Relaxed structures: Pmn21 Ag3PSe4(110) on Fdd2 TiP2S6(110)

2 cells of Ag3PSe4(110) on 1 of TiP2S6(110), with [001] along [1-10]; the film is strained by −1.4% and −1.8% in the plane and +1.6% along its normal. The learned potential PET-MAD placed the film on the substrate, for up to three pairs of terminations. DFT then relaxed up to 6 Å on each side of the interface, with the rest of the substrate held and the rest of the film rigid, and the same atoms of each slab alone.

The interface (60 Ag, 44 P, 72 S, 80 Se and 12 Ti atoms), relaxed in r2SCAN+rVV10:
268
Lattice="6.7234 0 0 0 21.0637 0 0 0 60.48" pbc="T T F"
S 5.022 15.742 6.586
S 4.814 12.388 6.822
S 1.912 14.223 6.836
P 3.812 14.361 7.163
S 1.493 6.889 7.252
S 4.95 8.815 7.311
S 1.944 10.344 7.25
P 1.526 8.688 8.29
Ti 4.107 10.923 8.299
P 6.114 8.797 8.936
Ti 1.368 6.149 9.449
P 4.075 14.108 9.386
S 0.266 4.04 9.815
S 3.133 12.355 9.925
S 2.817 1.65 9.984
S 3.351 4.986 10.027
S 5.968 7.073 10.049
S 2.458 8.289 10.04
S 5.829 10.479 9.973
S 6.043 14.176 9.953
S 0.046 20.786 10.124
S 6.518 17.447 10.274
S 3.131 19.415 10.261
S 3.189 15.631 10.397
P 2.095 3.449 10.485
P 6.372 19.184 11.289
Ti 5.274 15.76 11.559
Ti 1.937 21.037 11.633
P 4.254 19.194 11.926
P 2.033 3.409 12.71
S 0.65 15.524 12.889
S 4.094 17.452 12.924
S 0.743 19.42 12.983
S 3.992 3.622 13.146
S 3.872 20.79 13.093
S 1.149 1.654 13.211
S 0.572 12.186 13.157
S 4.451 14.154 13.222
S 4.572 10.259 13.275
S 4.35 6.92 13.444
S 0.977 8.888 13.385
S 1.07 4.993 13.479
P 6.41 13.94 13.659
P 4.195 8.674 14.45
Ti 3.138 5.261 14.755
Ti 6.5 10.526 14.755
P 2.082 8.674 15.061
P 6.59 13.94 15.852
S 5.207 4.993 16.031
S 1.927 6.92 16.067
S 5.3 8.888 16.126
S 1.705 10.259 16.235
S 5.128 1.654 16.299
S 1.826 14.154 16.288
S 2.284 3.622 16.364
S 5.705 12.186 16.354
S 2.405 20.79 16.418
S 5.534 19.42 16.527
S 5.627 15.524 16.621
S 2.183 17.452 16.586
P 4.244 3.409 16.801
P 2.028 19.206 17.592
Ti 0.972 15.792 17.897
Ti 4.333 21.058 17.897
P 6.638 19.206 18.203
P 4.423 3.409 18.994
S 3.04 15.524 19.174
S 6.484 17.452 19.209
S 3.133 19.42 19.268
S 6.382 3.622 19.431
S 2.962 12.186 19.441
S 6.262 20.79 19.377
S 3.538 1.654 19.496
S 0.118 14.154 19.506
S 0.239 10.259 19.56
S 0.016 6.92 19.728
S 3.367 8.888 19.669
S 3.46 4.993 19.764
P 2.077 13.94 19.943
P 6.577 8.668 20.733
Ti 5.524 5.257 21.046
Ti 2.173 10.499 21.014
P 4.465 8.668 21.363
P 2.103 13.92 22.17
S 4.273 6.919 22.349
S 0.973 8.884 22.401
S 0.753 5.144 22.517
S 4.068 10.261 22.531
S 1.861 18.645 22.544
S 4.609 3.67 22.573
S 1.335 12.13 22.668
S 0.86 15.425 22.728
S 5.416 20.757 22.749
S 3.953 14.453 22.807
S 0.799 1.849 22.853
S 5.083 17.39 22.914
P 6.512 3.558 23.306
Ti 2.851 16.57 23.295
P 4.879 19.19 23.873
P 2.7 19.115 24.328
Ti 6.652 0.492 24.716
S 4.769 1.843 25.239
S 2.249 20.867 25.213
P 6.115 3.372 25.536
S 2.622 17.384 25.468
S 5.88 19.403 25.626
S 1.026 2.312 26.203
S 5.497 5.068 26.283
Se 1.576 8.517 27.877
Se 1.388 19.533 28.068
Ag 0.356 0.897 28.287
Se 4.495 1.329 28.274
Ag 4.054 4.851 28.33
Se 4.983 11.501 28.339
Ag 3.951 19.88 28.492
Ag 4.008 9.1 28.632
Ag 0.61 10.622 28.997
Se 1.504 16.125 28.952
Se 1.536 5.162 29.124
Se 5.19 17.779 29.243
Se 5.332 7.022 29.498
P 0.855 7.208 29.504
P 0.677 18.089 29.566
Se 1.734 1.643 30.445
P 3.961 1.658 30.395
P 4.299 12.035 30.367
Se 2.088 12.257 30.373
Ag 3.597 15.974 30.445
Se 4.699 3.737 30.745
Se 5.212 14.038 30.834
Ag 1.074 14.677 31.056
Ag 0.537 3.941 31.263
Ag 3.868 18.776 31.337
Ag 3.983 8.222 31.413
Se 1.428 7.923 31.583
Se 1.278 18.556 31.68
Se 4.87 0.148 31.768
Se 5.07 10.584 31.875
Ag 1.04 10.534 32.08
Ag 0.795 0.019 32.242
Ag 4.486 4.359 33.215
Ag 4.486 14.891 33.215
Se 1.789 4.006 33.549
Se 1.789 14.538 33.549
Ag 0.588 6.263 33.616
Se 4.836 6.97 33.638
Ag 0.588 16.795 33.616
Se 4.836 17.502 33.638
Ag 3.964 0.699 34.1
Ag 3.964 11.231 34.1
Se 1.444 0.639 34.692
Se 1.444 11.171 34.692
P 0.795 2.735 35.076
Se 5.302 2.781 35.134
P 0.795 13.267 35.076
Se 5.302 13.313 35.134
Se 1.942 7.471 35.643
Se 1.942 18.003 35.643
P 4.156 7.51 35.7
P 4.156 18.042 35.7
Se 4.802 9.609 36.085
Se 4.802 20.141 36.085
Ag 0.595 9.56 36.679
Ag 0.595 20.092 36.679
Se 1.471 3.282 37.136
Se 1.471 13.813 37.136
Ag 3.946 3.986 37.167
Se 5.15 6.238 37.224
Ag 3.946 14.517 37.167
Se 5.15 16.77 37.224
Ag 1.132 5.892 37.559
Ag 1.132 16.424 37.559
Ag 4.486 10.184 38.63
Ag 4.486 20.716 38.63
Ag 0.588 1.556 39.031
Se 1.789 9.831 38.963
Ag 0.588 12.088 39.031
Se 1.789 20.363 38.963
Se 4.836 2.263 39.052
Se 4.836 12.795 39.052
Ag 3.964 6.524 39.514
Ag 3.964 17.056 39.514
Se 1.444 6.464 40.107
Se 1.444 16.996 40.107
P 0.795 8.56 40.49
Se 5.302 8.606 40.549
P 0.795 19.092 40.49
Se 5.302 19.138 40.549
Se 1.942 2.764 41.058
P 4.156 2.804 41.115
Se 1.942 13.296 41.058
P 4.156 13.336 41.115
Se 4.802 4.902 41.5
Se 4.802 15.434 41.5
Ag 0.595 4.854 42.094
Ag 0.595 15.386 42.094
Se 5.15 1.532 42.639
Se 1.471 9.107 42.551
Ag 3.946 9.811 42.581
Se 5.15 12.064 42.639
Se 1.471 19.639 42.551
Ag 3.946 20.343 42.581
Ag 1.132 1.185 42.974
Ag 1.132 11.717 42.974
Ag 4.486 5.478 44.045
Ag 4.486 16.01 44.045
Se 1.789 5.125 44.378
Ag 0.588 7.382 44.445
Se 1.789 15.657 44.378
Ag 0.588 17.914 44.445
Se 4.836 8.089 44.467
Se 4.836 18.62 44.467
Ag 3.964 1.818 44.929
Ag 3.964 12.349 44.929
Se 1.444 1.757 45.521
Se 1.444 12.289 45.521
P 0.795 3.853 45.905
P 0.795 14.385 45.905
Se 5.302 3.9 45.963
Se 5.302 14.432 45.963
Se 1.942 8.589 46.473
P 4.156 8.629 46.529
Se 1.942 19.121 46.473
P 4.156 19.161 46.529
Se 4.802 0.196 46.915
Se 4.802 10.728 46.915
Ag 0.595 0.147 47.509
Ag 0.595 10.679 47.509
Se 1.471 4.4 47.965
Ag 3.946 5.104 47.996
Se 1.471 14.932 47.965
Ag 3.946 15.636 47.996
Se 5.15 7.357 48.054
Se 5.15 17.889 48.054
Ag 1.132 7.011 48.388
Ag 1.132 17.543 48.388
Ag 4.292 0.863 49.506
Ag 4.292 11.395 49.506
Se 1.62 0.944 49.725
Se 1.62 11.476 49.725
Se 4.673 3.496 50.152
Se 4.673 14.028 50.152
Ag 0.558 3.319 50.348
Ag 0.558 13.851 50.348
Ag 4.432 7.264 50.502
Ag 4.432 17.796 50.502
Se 1.856 7.965 50.684
Se 1.856 18.497 50.684
Se 5.45 9.688 51.14
Se 5.45 20.22 51.14
P 0.935 9.935 51.186
P 0.935 20.466 51.186
Ag 0.259 6.124 51.453
Ag 0.259 16.655 51.453
P 4.008 4.09 52.235
P 4.008 14.622 52.235
Se 1.792 4.226 52.522
Se 1.792 14.758 52.522
Ag 4.047 0.685 52.621
Ag 4.047 11.217 52.621
Se 4.757 6.104 52.75
Se 4.757 16.636 52.75
Ag 0.33 2.069 53.075
Ag 0.33 12.6 53.075
Se 1.632 10.382 53.221
Se 1.632 20.914 53.221
Se 4.73 2.81 53.886
Se 4.73 13.342 53.886

The strained slab of Pmn21 Ag3PSe4(110) alone (60 Ag, 20 P and 80 Se atoms), relaxed in r2SCAN+rVV10:
160
Lattice="6.7234 0 0 0 21.0637 0 0 0 40.32" pbc="T T F"
Se 1.317 19.158 7.108
Se 1.352 8.674 7.151
Se 4.904 1.009 7.726
Se 4.847 11.566 7.706
Ag 3.754 9.235 7.905
Ag 3.672 19.813 7.897
Se 1.437 5.331 8.238
Se 1.361 15.824 8.226
Ag 0.573 0.209 8.369
Ag 0.499 10.775 8.364
Se 5.164 7.118 8.485
Se 5.12 17.682 8.457
P 0.622 17.841 8.742
P 0.665 7.334 8.765
Ag 3.579 15.807 9.525
Ag 3.613 5.272 9.616
P 4.227 1.432 9.774
Se 2.023 1.704 9.832
P 4.187 11.982 9.763
Se 1.986 12.241 9.834
Se 5.185 3.391 10.291
Se 5.141 13.946 10.27
Ag 1.023 4.154 10.463
Ag 0.987 14.691 10.481
Ag 3.867 8.041 10.609
Ag 3.841 18.562 10.6
Se 1.248 18.445 10.834
Se 1.272 7.926 10.864
Se 4.902 10.442 11.215
Se 4.911 20.948 11.23
Ag 0.849 0.009 11.475
Ag 0.839 10.539 11.482
Ag 4.44 4.37 12.574
Ag 4.44 14.902 12.574
Se 1.743 4.017 12.907
Se 1.743 14.549 12.907
Ag 0.542 6.274 12.975
Se 4.79 6.981 12.996
Ag 0.542 16.805 12.975
Se 4.79 17.512 12.996
Ag 3.918 0.709 13.458
Ag 3.918 11.241 13.458
Se 1.397 0.649 14.051
Se 1.397 11.181 14.051
P 0.749 2.745 14.434
P 0.749 13.277 14.434
Se 5.256 2.792 14.493
Se 5.256 13.323 14.493
Se 1.896 7.481 15.002
Se 1.896 18.013 15.002
P 4.11 7.521 15.059
P 4.11 18.053 15.059
Se 4.756 9.62 15.444
Se 4.756 20.151 15.444
Ag 0.549 9.571 16.038
Ag 0.549 20.103 16.038
Se 1.425 3.292 16.494
Ag 3.9 3.996 16.525
Se 1.425 13.824 16.494
Ag 3.9 14.528 16.525
Se 5.104 6.249 16.583
Se 5.104 16.781 16.583
Ag 1.086 5.902 16.918
Ag 1.086 16.434 16.918
Ag 4.44 10.195 17.988
Ag 4.44 20.727 17.988
Se 1.743 9.842 18.322
Se 1.743 20.374 18.322
Ag 0.542 1.567 18.389
Se 4.79 2.274 18.411
Ag 0.542 12.099 18.389
Se 4.79 12.806 18.411
Ag 3.918 6.535 18.873
Ag 3.918 17.067 18.873
Se 1.397 6.474 19.465
Se 1.397 17.006 19.465
P 0.749 8.571 19.849
P 0.749 19.102 19.849
Se 5.256 8.617 19.907
Se 5.256 19.149 19.907
Se 1.896 2.775 20.417
Se 1.896 13.306 20.417
P 4.11 2.814 20.474
P 4.11 13.346 20.474
Se 4.756 4.913 20.859
Se 4.756 15.445 20.859
Ag 0.549 4.864 21.453
Ag 0.549 15.396 21.453
Se 1.425 9.117 21.909
Ag 3.9 9.821 21.94
Se 1.425 19.649 21.909
Ag 3.9 20.353 21.94
Se 5.104 1.542 21.998
Se 5.104 12.074 21.998
Ag 1.086 1.196 22.332
Ag 1.086 11.728 22.332
Ag 4.44 5.488 23.403
Ag 4.44 16.02 23.403
Se 1.743 5.135 23.736
Se 1.743 15.667 23.736
Ag 0.542 7.392 23.804
Se 4.79 8.099 23.826
Ag 0.542 17.924 23.804
Se 4.79 18.631 23.826
Ag 3.918 1.828 24.288
Ag 3.918 12.36 24.288
Se 1.397 1.768 24.88
Se 1.397 12.3 24.88
P 0.749 3.864 25.264
Se 5.256 3.91 25.322
P 0.749 14.396 25.264
Se 5.256 14.442 25.322
Se 1.896 8.6 25.831
Se 1.896 19.132 25.831
P 4.11 8.639 25.888
P 4.11 19.171 25.888
Se 4.756 0.206 26.273
Se 4.756 10.738 26.273
Ag 0.549 0.158 26.867
Ag 0.549 10.69 26.867
Se 1.425 4.411 27.324
Se 1.425 14.943 27.324
Ag 3.9 5.115 27.355
Se 5.104 7.367 27.412
Ag 3.9 15.647 27.355
Se 5.104 17.899 27.412
Ag 1.086 7.021 27.747
Ag 1.086 17.553 27.747
Ag 4.245 0.874 28.864
Ag 4.245 11.406 28.864
Se 1.574 0.954 29.083
Se 1.574 11.486 29.083
Se 4.627 3.507 29.511
Se 4.627 14.039 29.511
Ag 0.512 3.33 29.706
Ag 0.512 13.862 29.706
Ag 4.386 7.274 29.86
Ag 4.386 17.806 29.86
Se 1.81 7.975 30.043
Se 1.81 18.507 30.043
Se 5.404 9.698 30.499
P 0.889 9.945 30.545
Se 5.404 20.23 30.499
P 0.889 20.477 30.545
Ag 0.213 6.134 30.811
Ag 0.213 16.666 30.811
P 3.962 4.101 31.593
P 3.962 14.633 31.593
Se 1.746 4.237 31.881
Se 1.746 14.769 31.881
Ag 4.001 0.695 31.979
Ag 4.001 11.227 31.979
Se 4.711 6.115 32.109
Se 4.711 16.647 32.109
Ag 0.284 2.079 32.433
Ag 0.284 12.611 32.433
Se 1.586 10.393 32.58
Se 1.586 20.925 32.58
Se 4.684 2.821 33.245
Se 4.684 13.353 33.245
